Relaxed structures from a DFT study of Al on Si's site at the antiphase boundary on (110) in SiC (F-43m)

They can include metastable forms and reference structures, such as a clean host or a free molecule. Learned potentials proposed many of the starting structures, and made any amorphous part.

A guest at one site (AlC176Si175, charge -1), relaxed in r2SCAN:
352
Lattice="6.1609 -8.7129 0 6.1609 8.7129 0 0 0 34.0665" pbc="T T T"
Si 4.622 -6.328 0.675
Si 7.701 -6.328 0.666
C 6.161 -5.238 0.674
Si 1.54 -1.972 0.673
Si 4.621 -1.973 0.674
Si 7.701 -1.972 0.677
Si 10.781 -1.973 0.674
C 3.081 -0.883 0.672
C 6.161 -0.882 0.676
C 9.241 -0.882 0.676
Si 4.619 2.385 0.675
Si 7.701 2.385 0.675
C 3.08 3.475 0.674
C 6.16 3.474 0.675
C 9.241 3.474 0.675
C 6.16 7.83 0.672
Si 6.164 -8.502 2.223
Si 6.162 -4.151 2.231
Si 9.24 -4.151 2.231
Si 3.081 -4.147 2.226
C 4.623 -3.063 2.199
C 7.701 -3.059 2.205
Si 3.077 0.211 2.223
Si 6.159 0.211 2.227
Si 9.242 0.211 2.227
C 1.54 1.302 2.182
C 4.62 1.299 2.204
C 7.701 1.298 2.203
C 10.782 1.299 2.204
Si 6.159 4.566 2.226
C 4.618 5.65 2.199
C 7.701 5.652 2.201
Si 4.625 -6.325 3.746
Si 7.701 -6.341 3.742
Si 1.54 -1.966 3.737
Si 4.617 -1.967 3.734
Si 7.701 -1.97 3.746
Si 10.785 -1.967 3.734
Si 4.616 2.388 3.746
Si 7.701 2.388 3.743
C 6.161 -5.238 3.778
C 3.086 -0.889 3.76
C 6.16 -0.881 3.772
C 9.241 -0.881 3.772
C 3.08 3.475 3.778
C 6.161 3.474 3.773
C 9.241 3.474 3.773
C 6.155 7.824 3.76
C 4.613 -3.048 5.239
C 1.54 1.241 5.178
C 4.628 5.665 5.239
C 7.701 5.655 5.249
Si 6.175 -8.495 5.32
Si 3.08 -4.139 5.33
Si 6.149 -4.138 5.346
Si 9.252 -4.137 5.346
C 7.701 -3.059 5.252
Si 3.066 0.217 5.32
Si 6.156 0.217 5.33
Si 9.246 0.217 5.33
C 4.618 1.297 5.255
C 7.701 1.293 5.251
C 10.784 1.297 5.255
Si 6.161 4.574 5.33
Al 7.701 -6.307 6.749
Si 4.627 -6.317 6.779
Si 1.54 -1.977 6.778
Si 4.617 -1.981 6.774
Si 7.701 -1.982 6.777
Si 10.785 -1.981 6.774
Si 4.614 2.396 6.779
Si 7.701 2.377 6.777
C 6.089 -5.18 6.909
C 3.082 -0.89 6.91
C 6.16 -0.888 6.908
C 9.242 -0.888 6.908
C 3.152 3.533 6.909
C 6.173 3.464 6.906
C 9.229 3.464 6.906
C 6.16 7.823 6.91
C 6.154 -4.544 8.408
C 3.089 -0.223 8.409
C 6.159 -0.201 8.396
C 9.243 -0.201 8.396
C 3.087 4.169 8.408
C 6.16 4.155 8.393
C 9.242 4.154 8.393
C 6.152 8.49 8.409
Si 4.623 -3.46 8.529
Si 7.701 -3.467 8.526
Si 1.54 0.884 8.525
Si 4.611 0.891 8.518
Si 7.701 0.889 8.521
Si 10.791 0.891 8.517
Si 7.701 5.248 8.523
Si 4.618 5.253 8.529
Si 6.169 -5.66 9.97
Si 3.082 -1.306 9.974
Si 6.158 -1.304 9.973
Si 9.244 -1.304 9.973
C 7.701 1.973 10.05
Si 3.073 3.053 9.97
Si 6.158 3.053 9.969
Si 9.244 3.053 9.969
Si 6.16 7.407 9.974
C 4.618 -2.384 10.062
C 7.701 -2.381 10.055
C 1.54 1.969 10.073
C 4.618 1.972 10.05
C 10.784 1.972 10.05
C 4.623 6.329 10.062
C 7.701 6.326 10.054
C 6.162 -4.564 11.534
C 3.08 -0.207 11.534
C 6.16 -0.205 11.53
C 9.242 -0.205 11.53
C 3.079 4.149 11.534
C 6.16 4.148 11.53
C 9.242 4.148 11.53
C 6.162 8.506 11.534
Si 4.623 -3.478 11.562
Si 7.701 -3.477 11.56
Si 1.54 0.882 11.566
Si 4.618 0.881 11.558
Si 7.701 0.881 11.559
Si 10.784 0.881 11.558
Si 4.618 5.235 11.562
Si 7.701 5.235 11.559
Si 6.163 -5.656 13.078
C 4.621 -2.387 13.101
C 7.701 -2.386 13.1
Si 3.081 -1.299 13.077
Si 6.161 -1.299 13.076
Si 9.242 -1.299 13.076
C 1.54 1.968 13.11
C 4.62 1.969 13.1
C 7.701 1.969 13.099
C 10.783 1.969 13.1
Si 3.078 3.057 13.078
Si 6.16 3.057 13.076
Si 9.242 3.056 13.076
C 4.621 6.326 13.101
C 7.701 6.325 13.1
Si 6.161 7.414 13.077
C 6.161 -4.564 14.629
Si 4.621 -3.475 14.629
Si 7.701 -3.474 14.628
C 3.081 -0.209 14.629
C 6.161 -0.208 14.627
C 9.242 -0.208 14.627
Si 1.54 0.882 14.633
Si 4.62 0.882 14.628
Si 7.701 0.882 14.628
Si 10.783 0.882 14.628
C 3.08 4.149 14.629
C 6.161 4.148 14.627
C 9.242 4.148 14.626
Si 4.62 5.238 14.629
Si 7.701 5.238 14.628
C 6.161 8.504 14.629
Si 6.162 -5.654 16.167
C 4.621 -2.386 16.172
C 7.701 -2.386 16.171
Si 3.081 -1.298 16.166
Si 6.161 -1.297 16.166
Si 9.242 -1.297 16.166
C 1.54 1.97 16.175
C 4.621 1.97 16.171
C 7.701 1.97 16.17
C 10.782 1.97 16.171
Si 3.08 3.059 16.167
Si 6.161 3.059 16.165
Si 9.242 3.059 16.165
C 4.621 6.326 16.172
C 7.701 6.326 16.171
Si 6.161 7.415 16.166
C 6.161 -4.564 17.715
Si 4.621 -3.474 17.704
Si 7.701 -3.474 17.704
C 3.081 -0.207 17.715
C 6.161 -0.207 17.714
C 9.242 -0.207 17.714
Si 1.54 0.882 17.706
Si 4.621 0.882 17.704
Si 7.701 0.883 17.703
Si 10.782 0.883 17.704
C 3.081 4.149 17.715
C 6.161 4.149 17.714
C 9.242 4.149 17.714
Si 4.621 5.239 17.704
Si 7.701 5.239 17.704
C 6.161 8.505 17.715
C 4.621 -2.386 19.242
C 7.701 -2.386 19.241
C 1.54 1.97 19.243
C 4.621 1.97 19.241
C 7.701 1.97 19.241
C 10.782 1.97 19.241
C 4.621 6.327 19.242
C 7.701 6.327 19.241
Si 6.161 -5.654 19.255
Si 3.081 -1.298 19.255
Si 6.161 -1.298 19.255
Si 9.242 -1.298 19.255
Si 3.08 3.059 19.255
Si 6.161 3.058 19.255
Si 9.242 3.058 19.255
Si 6.161 7.415 19.255
C 6.161 -4.561 20.81
Si 4.621 -3.474 20.772
Si 7.701 -3.474 20.772
C 3.081 -0.205 20.81
C 6.161 -0.205 20.81
C 9.242 -0.205 20.81
Si 1.54 0.882 20.773
Si 4.621 0.882 20.772
Si 7.701 0.882 20.772
Si 10.782 0.882 20.772
C 3.081 4.152 20.81
C 6.161 4.151 20.81
C 9.242 4.151 20.81
Si 4.621 5.239 20.772
Si 7.701 5.238 20.772
C 6.161 8.508 20.81
C 4.621 -2.383 22.287
C 7.701 -2.383 22.287
C 1.54 1.973 22.287
C 4.621 1.973 22.287
C 7.701 1.973 22.287
C 10.782 1.973 22.287
C 4.621 6.33 22.287
C 7.701 6.33 22.287
Si 6.161 -5.657 22.36
Si 3.081 -1.301 22.36
Si 6.161 -1.301 22.36
Si 9.242 -1.301 22.36
Si 3.081 3.056 22.36
Si 6.161 3.055 22.36
Si 9.242 3.055 22.36
Si 6.161 7.412 22.36
Si 4.621 -3.464 23.811
Si 7.701 -3.464 23.811
Si 1.54 0.892 23.811
Si 4.621 0.893 23.811
Si 7.701 0.893 23.811
Si 10.782 0.893 23.811
Si 4.621 5.249 23.811
Si 7.701 5.249 23.811
C 6.161 -4.558 23.941
C 3.08 -0.202 23.941
C 6.161 -0.201 23.941
C 9.241 -0.201 23.941
C 3.081 4.155 23.941
C 6.161 4.155 23.941
C 9.241 4.155 23.941
C 6.161 8.511 23.941
C 6.161 -5.245 25.427
C 3.08 -0.889 25.427
C 6.161 -0.889 25.427
C 9.241 -0.889 25.427
C 3.08 3.467 25.427
C 6.161 3.467 25.427
C 9.241 3.467 25.427
C 6.161 7.824 25.427
Si 4.621 -6.339 25.558
Si 7.701 -6.339 25.558
Si 1.54 -1.983 25.558
Si 4.621 -1.983 25.558
Si 7.701 -1.983 25.558
Si 10.782 -1.983 25.558
Si 4.621 2.374 25.558
Si 7.701 2.373 25.558
Si 6.161 -8.502 27.009
Si 3.08 -4.146 27.009
Si 6.161 -4.146 27.009
Si 9.241 -4.146 27.009
Si 3.08 0.21 27.009
Si 6.161 0.21 27.009
Si 9.241 0.21 27.009
Si 6.161 4.567 27.009
C 4.621 -3.064 27.081
C 7.701 -3.064 27.081
C 1.54 1.293 27.08
C 4.621 1.293 27.081
C 7.701 1.293 27.081
C 10.782 1.293 27.081
C 4.621 5.649 27.081
C 7.701 5.649 27.081
Si 4.621 -6.329 28.597
Si 7.701 -6.329 28.596
C 6.161 -5.242 28.558
Si 1.54 -1.973 28.597
Si 4.621 -1.973 28.597
Si 7.701 -1.973 28.597
Si 10.782 -1.973 28.597
C 3.08 -0.886 28.558
C 6.161 -0.885 28.559
C 9.241 -0.885 28.559
Si 4.62 2.384 28.597
Si 7.701 2.384 28.597
C 3.08 3.471 28.558
C 6.161 3.471 28.558
C 9.241 3.471 28.558
C 6.161 7.827 28.557
Si 6.161 -8.505 30.113
Si 3.08 -4.149 30.115
Si 6.161 -4.149 30.114
Si 9.241 -4.149 30.114
C 4.621 -3.061 30.126
C 7.701 -3.061 30.127
Si 3.08 0.208 30.113
Si 6.161 0.208 30.115
Si 9.241 0.208 30.115
C 1.54 1.296 30.124
C 4.62 1.296 30.127
C 7.701 1.296 30.127
C 10.782 1.296 30.127
Si 6.161 4.564 30.115
C 4.621 5.652 30.126
C 7.701 5.652 30.126
Si 4.621 -6.329 31.666
Si 7.701 -6.329 31.662
C 6.161 -5.239 31.653
Si 1.54 -1.973 31.665
Si 4.62 -1.973 31.665
Si 7.701 -1.973 31.667
Si 10.782 -1.973 31.665
C 3.08 -0.883 31.652
C 6.161 -0.883 31.654
C 9.241 -0.883 31.654
Si 4.62 2.384 31.666
Si 7.701 2.384 31.666
C 3.08 3.474 31.653
C 6.161 3.473 31.654
C 9.241 3.473 31.654
C 6.161 7.829 31.652
Si 6.161 -8.506 33.202
Si 3.081 -4.149 33.203
Si 6.161 -4.149 33.204
Si 9.241 -4.149 33.204
C 4.621 -3.06 33.196
C 7.701 -3.06 33.199
Si 3.08 0.207 33.202
Si 6.16 0.207 33.204
Si 9.242 0.207 33.204
C 1.54 1.296 33.19
C 4.62 1.296 33.198
C 7.701 1.296 33.198
C 10.782 1.296 33.198
Si 6.16 4.564 33.203
C 4.62 5.653 33.196
C 7.701 5.652 33.197

A guest at one site (AlC176Si175, charge -1), relaxed in r2SCAN:
352
Lattice="6.1609 -8.7129 0 6.1609 8.7129 0 0 0 34.0665" pbc="T T T"
Si 4.622 -6.332 0.675
Si 7.699 -6.332 0.675
C 6.161 -5.239 0.675
Si 1.537 -1.971 0.669
Si 4.62 -1.971 0.675
Si 7.702 -1.971 0.675
Si 10.784 -1.971 0.669
C 3.08 -0.881 0.674
C 6.161 -0.881 0.675
C 9.241 -0.881 0.674
Si 4.619 2.385 0.674
Si 7.702 2.385 0.674
C 3.077 3.471 0.67
C 6.161 3.472 0.672
C 9.244 3.471 0.67
C 6.161 7.834 0.653
Si 6.161 -8.517 2.222
Si 3.078 -4.146 2.218
Si 6.161 -4.149 2.228
Si 9.244 -4.146 2.218
C 4.621 -3.059 2.202
C 7.7 -3.059 2.202
Si 3.076 0.211 2.227
Si 6.161 0.211 2.227
Si 9.245 0.211 2.227
C 1.539 1.298 2.202
C 4.62 1.298 2.204
C 7.701 1.298 2.204
C 10.782 1.298 2.202
Si 6.161 4.57 2.219
C 4.614 5.647 2.189
C 7.707 5.647 2.189
Si 4.61 -6.325 3.749
Si 7.711 -6.325 3.749
Si 1.527 -1.966 3.725
Si 4.616 -1.968 3.74
Si 7.705 -1.968 3.74
Si 10.795 -1.966 3.725
Si 4.621 2.393 3.741
Si 7.7 2.393 3.741
C 6.161 7.785 3.695
C 6.161 -5.24 3.773
C 3.08 -0.883 3.772
C 6.161 -0.885 3.773
C 9.241 -0.883 3.772
C 3.088 3.488 3.764
C 6.161 3.48 3.77
C 9.233 3.488 3.764
C 1.608 1.34 5.249
C 10.714 1.34 5.249
Al 6.161 -8.516 5.34
Si 3.074 -4.137 5.329
Si 6.16 -4.147 5.327
Si 9.247 -4.137 5.329
C 4.62 -3.061 5.253
C 7.701 -3.061 5.253
Si 3.078 0.232 5.324
Si 6.161 0.217 5.326
Si 9.244 0.232 5.324
C 4.633 1.296 5.251
C 7.688 1.296 5.251
Si 6.16 4.58 5.326
C 4.624 5.66 5.252
C 7.697 5.66 5.252
Si 4.612 -6.34 6.764
Si 7.709 -6.34 6.764
Si 1.54 -1.982 6.791
Si 4.616 -1.979 6.776
Si 7.705 -1.979 6.776
Si 10.781 -1.982 6.791
Si 4.62 2.379 6.774
Si 7.701 2.379 6.774
C 6.16 -5.247 6.907
C 3.082 -0.883 6.905
C 6.161 -0.891 6.909
C 9.239 -0.883 6.905
C 3.081 3.475 6.922
C 6.16 3.472 6.909
C 9.24 3.475 6.922
C 6.161 7.762 7.006
C 6.161 -4.56 8.395
C 3.079 -0.201 8.397
C 6.161 -0.201 8.396
C 9.242 -0.201 8.397
C 3.076 4.148 8.412
C 9.245 4.148 8.412
C 6.161 4.163 8.394
C 6.161 8.5 8.445
Si 4.62 -3.467 8.523
Si 7.702 -3.467 8.523
Si 1.531 0.891 8.523
Si 4.618 0.893 8.52
Si 7.703 0.893 8.52
Si 10.79 0.89 8.522
Si 4.606 5.247 8.524
Si 7.715 5.247 8.524
Si 6.161 -5.661 9.972
Si 3.078 -1.302 9.971
Si 6.161 -1.302 9.971
Si 9.243 -1.302 9.971
Si 3.076 3.05 9.976
Si 6.161 3.059 9.968
Si 9.245 3.05 9.976
Si 6.161 7.413 9.998
C 4.621 -2.383 10.052
C 7.701 -2.383 10.052
C 1.539 1.97 10.058
C 4.622 1.974 10.052
C 7.7 1.974 10.052
C 10.783 1.97 10.058
C 4.621 6.329 10.059
C 7.701 6.329 10.058
C 6.161 -4.562 11.531
C 3.081 -0.205 11.532
C 6.161 -0.206 11.53
C 9.241 -0.205 11.532
C 3.08 4.15 11.534
C 9.242 4.15 11.534
C 6.161 4.15 11.531
Si 4.62 -3.475 11.56
Si 7.701 -3.475 11.56
Si 1.539 0.88 11.565
Si 4.621 0.882 11.56
Si 7.701 0.882 11.56
Si 10.783 0.88 11.565
Si 4.62 5.237 11.562
Si 7.701 5.237 11.562
C 6.161 8.506 11.552
Si 6.161 -5.654 13.078
C 4.621 -2.386 13.1
C 7.701 -2.386 13.1
Si 3.08 -1.298 13.078
Si 6.161 -1.298 13.077
Si 9.241 -1.298 13.078
C 1.54 1.971 13.103
C 4.62 1.971 13.1
C 7.701 1.971 13.1
C 10.781 1.971 13.103
Si 3.08 3.059 13.079
Si 6.161 3.058 13.077
Si 9.242 3.059 13.079
C 4.62 6.326 13.103
C 7.701 6.326 13.103
Si 6.161 7.414 13.088
C 6.161 -4.563 14.628
Si 4.62 -3.473 14.629
Si 7.701 -3.473 14.629
C 3.08 -0.207 14.628
C 6.161 -0.207 14.627
C 9.241 -0.207 14.628
Si 1.54 0.883 14.631
Si 4.62 0.883 14.629
Si 7.701 0.883 14.629
Si 10.782 0.883 14.631
C 3.08 4.149 14.629
C 6.161 4.149 14.627
C 9.241 4.149 14.629
Si 4.62 5.239 14.631
Si 7.701 5.239 14.631
C 6.161 8.506 14.634
Si 6.161 -5.653 16.167
C 4.621 -2.385 16.171
C 7.701 -2.385 16.171
Si 3.08 -1.296 16.167
Si 6.161 -1.296 16.166
Si 9.241 -1.296 16.167
C 1.54 1.971 16.172
C 4.62 1.971 16.171
C 7.701 1.971 16.171
C 10.781 1.971 16.172
Si 3.08 3.06 16.167
Si 6.161 3.06 16.167
Si 9.241 3.06 16.167
C 4.621 6.327 16.172
C 7.701 6.327 16.172
Si 6.161 7.416 16.171
C 6.161 -4.563 17.715
Si 4.621 -3.473 17.704
Si 7.701 -3.473 17.704
C 3.08 -0.206 17.715
C 6.161 -0.206 17.714
C 9.241 -0.206 17.715
Si 1.54 0.883 17.705
Si 4.62 0.883 17.704
Si 7.701 0.883 17.704
Si 10.782 0.883 17.705
C 6.161 4.15 17.714
C 3.08 4.15 17.715
C 9.241 4.15 17.715
Si 4.62 5.24 17.705
Si 7.701 5.24 17.705
C 6.161 8.506 17.717
C 4.621 -2.385 19.241
C 7.701 -2.385 19.241
C 1.54 1.971 19.242
C 4.621 1.971 19.241
C 7.701 1.971 19.241
C 10.782 1.971 19.242
C 4.621 6.327 19.242
C 7.701 6.327 19.242
Si 6.161 -5.653 19.256
Si 3.08 -1.297 19.256
Si 6.161 -1.297 19.255
Si 9.241 -1.297 19.256
Si 3.08 3.059 19.256
Si 6.161 3.059 19.255
Si 9.241 3.059 19.256
Si 6.161 7.416 19.257
C 6.161 -4.561 20.809
Si 4.621 -3.474 20.773
Si 7.701 -3.474 20.773
C 3.08 -0.205 20.809
C 6.161 -0.205 20.809
C 9.241 -0.205 20.809
Si 1.54 0.883 20.773
Si 4.621 0.883 20.773
Si 7.701 0.883 20.773
Si 10.782 0.883 20.773
C 3.08 4.152 20.81
C 6.161 4.152 20.809
C 9.241 4.152 20.81
Si 4.621 5.239 20.773
Si 7.701 5.239 20.773
C 6.161 8.508 20.81
C 4.621 -2.383 22.286
C 7.701 -2.383 22.286
C 1.54 1.974 22.286
C 4.621 1.974 22.286
C 7.701 1.974 22.286
C 10.782 1.974 22.286
C 4.621 6.33 22.286
C 7.701 6.33 22.286
Si 6.161 -5.657 22.361
Si 3.08 -1.301 22.361
Si 6.161 -1.301 22.361
Si 9.241 -1.301 22.361
Si 3.08 3.056 22.361
Si 6.161 3.056 22.361
Si 9.241 3.056 22.361
Si 6.161 7.412 22.361
Si 4.621 -3.464 23.811
Si 7.701 -3.464 23.811
Si 1.54 0.893 23.811
Si 4.621 0.893 23.811
Si 7.701 0.893 23.811
Si 10.782 0.893 23.811
Si 4.621 5.249 23.811
Si 7.701 5.249 23.811
C 6.161 -4.558 23.94
C 3.08 -0.201 23.94
C 6.161 -0.201 23.94
C 9.241 -0.201 23.94
C 3.08 4.155 23.94
C 6.161 4.155 23.94
C 9.241 4.155 23.94
C 6.161 8.511 23.94
C 6.161 -5.246 25.426
C 3.08 -0.889 25.426
C 6.161 -0.889 25.426
C 9.241 -0.889 25.426
C 3.08 3.467 25.426
C 6.161 3.467 25.426
C 9.241 3.467 25.426
C 6.161 7.824 25.425
Si 4.621 -6.339 25.558
Si 7.701 -6.339 25.558
Si 1.54 -1.983 25.558
Si 4.621 -1.983 25.558
Si 7.701 -1.983 25.558
Si 10.782 -1.983 25.558
Si 4.621 2.373 25.558
Si 7.701 2.373 25.558
Si 6.161 -8.503 27.007
Si 3.08 -4.146 27.009
Si 6.161 -4.146 27.009
Si 9.241 -4.146 27.009
Si 3.08 0.21 27.009
Si 6.161 0.21 27.009
Si 9.241 0.21 27.009
Si 6.161 4.566 27.009
C 4.621 -3.064 27.08
C 7.701 -3.064 27.08
C 1.54 1.292 27.08
C 4.621 1.292 27.08
C 7.701 1.292 27.08
C 10.782 1.292 27.08
C 4.621 5.648 27.079
C 7.701 5.648 27.079
Si 4.621 -6.329 28.596
Si 7.701 -6.329 28.596
C 6.161 -5.242 28.557
Si 1.54 -1.973 28.596
Si 4.62 -1.973 28.597
Si 7.701 -1.973 28.597
Si 10.782 -1.973 28.596
C 3.08 -0.886 28.557
C 6.161 -0.886 28.557
C 9.241 -0.886 28.557
Si 4.62 2.383 28.597
Si 7.701 2.383 28.597
C 3.08 3.47 28.556
C 6.161 3.47 28.556
C 9.241 3.47 28.556
C 6.161 7.827 28.554
Si 6.161 -8.506 30.11
Si 3.08 -4.149 30.113
Si 6.161 -4.149 30.115
Si 9.241 -4.149 30.113
C 4.621 -3.061 30.126
C 7.701 -3.061 30.126
Si 3.08 0.207 30.114
Si 6.161 0.207 30.115
Si 9.242 0.207 30.114
C 1.54 1.295 30.124
C 4.62 1.295 30.126
C 7.701 1.295 30.126
C 10.782 1.295 30.124
Si 6.161 4.563 30.113
C 4.62 5.651 30.123
C 7.701 5.651 30.123
C 6.161 7.829 31.644
Si 4.621 -6.33 31.665
Si 7.701 -6.33 31.665
C 6.161 -5.239 31.653
Si 1.54 -1.974 31.663
Si 4.62 -1.973 31.666
Si 7.701 -1.973 31.666
Si 10.782 -1.974 31.663
C 3.08 -0.884 31.652
C 6.161 -0.884 31.653
C 9.241 -0.884 31.652
Si 4.62 2.383 31.665
Si 7.701 2.383 31.665
C 3.08 3.473 31.651
C 6.161 3.472 31.651
C 9.241 3.473 31.651
Si 6.161 -8.507 33.194
Si 3.08 -4.15 33.202
Si 6.161 -4.15 33.205
Si 9.241 -4.15 33.202
C 4.621 -3.06 33.197
C 7.701 -3.06 33.197
Si 3.079 0.207 33.203
Si 6.161 0.207 33.204
Si 9.242 0.207 33.203
C 1.539 1.296 33.194
C 4.62 1.295 33.196
C 7.701 1.295 33.196
C 10.782 1.296 33.194
Si 6.161 4.563 33.201
C 4.62 5.651 33.192
C 7.702 5.651 33.192
